Relaxed crystal structures

InGaS3 (P61), relaxed in r2SCAN:
{"group": "P6_1", "cell": {"a": 6.777, "c": 18.069}, "sites": [["In", "6a", 0.003, 0.3314, 0], ["Ga", "6a", 0.0143, 0.332, 0.6388], ["S", "6a", 0.002, 0.7065, 0.0111], ["S", "6a", 0.0304, 0.6608, 0.3525], ["S", "6a", 0.0408, 0.3656, 0.1486]]}

Hg3In2S6 (R3), relaxed in r2SCAN:
{"group": "R3", "cell": {"a": 7.121, "c": 19.854}, "sites": [["Hg", "9b", 0.0028, 0.302, 0], ["In", "3a", 0, 0, 0.1671], ["In", "3a", 0, 0, 0.5], ["S", "3a", 0, 0, 0.2917], ["S", "3a", 0, 0, 0.6252], ["S", "3a", 0, 0, 0.9377], ["S", "9b", 0.0006, 0.3349, 0.7944]]}

MgIn2S4 (Fd-3m), relaxed in r2SCAN:
{"group": "Fd-3m", "origin": 2, "cell": {"a": 10.794}, "sites": [["Mg", "8a", 0.125, 0.125, 0.125], ["In", "16d", 0.5, 0.5, 0.5], ["S", "32e", 0.257, 0.257, 0.257]]}
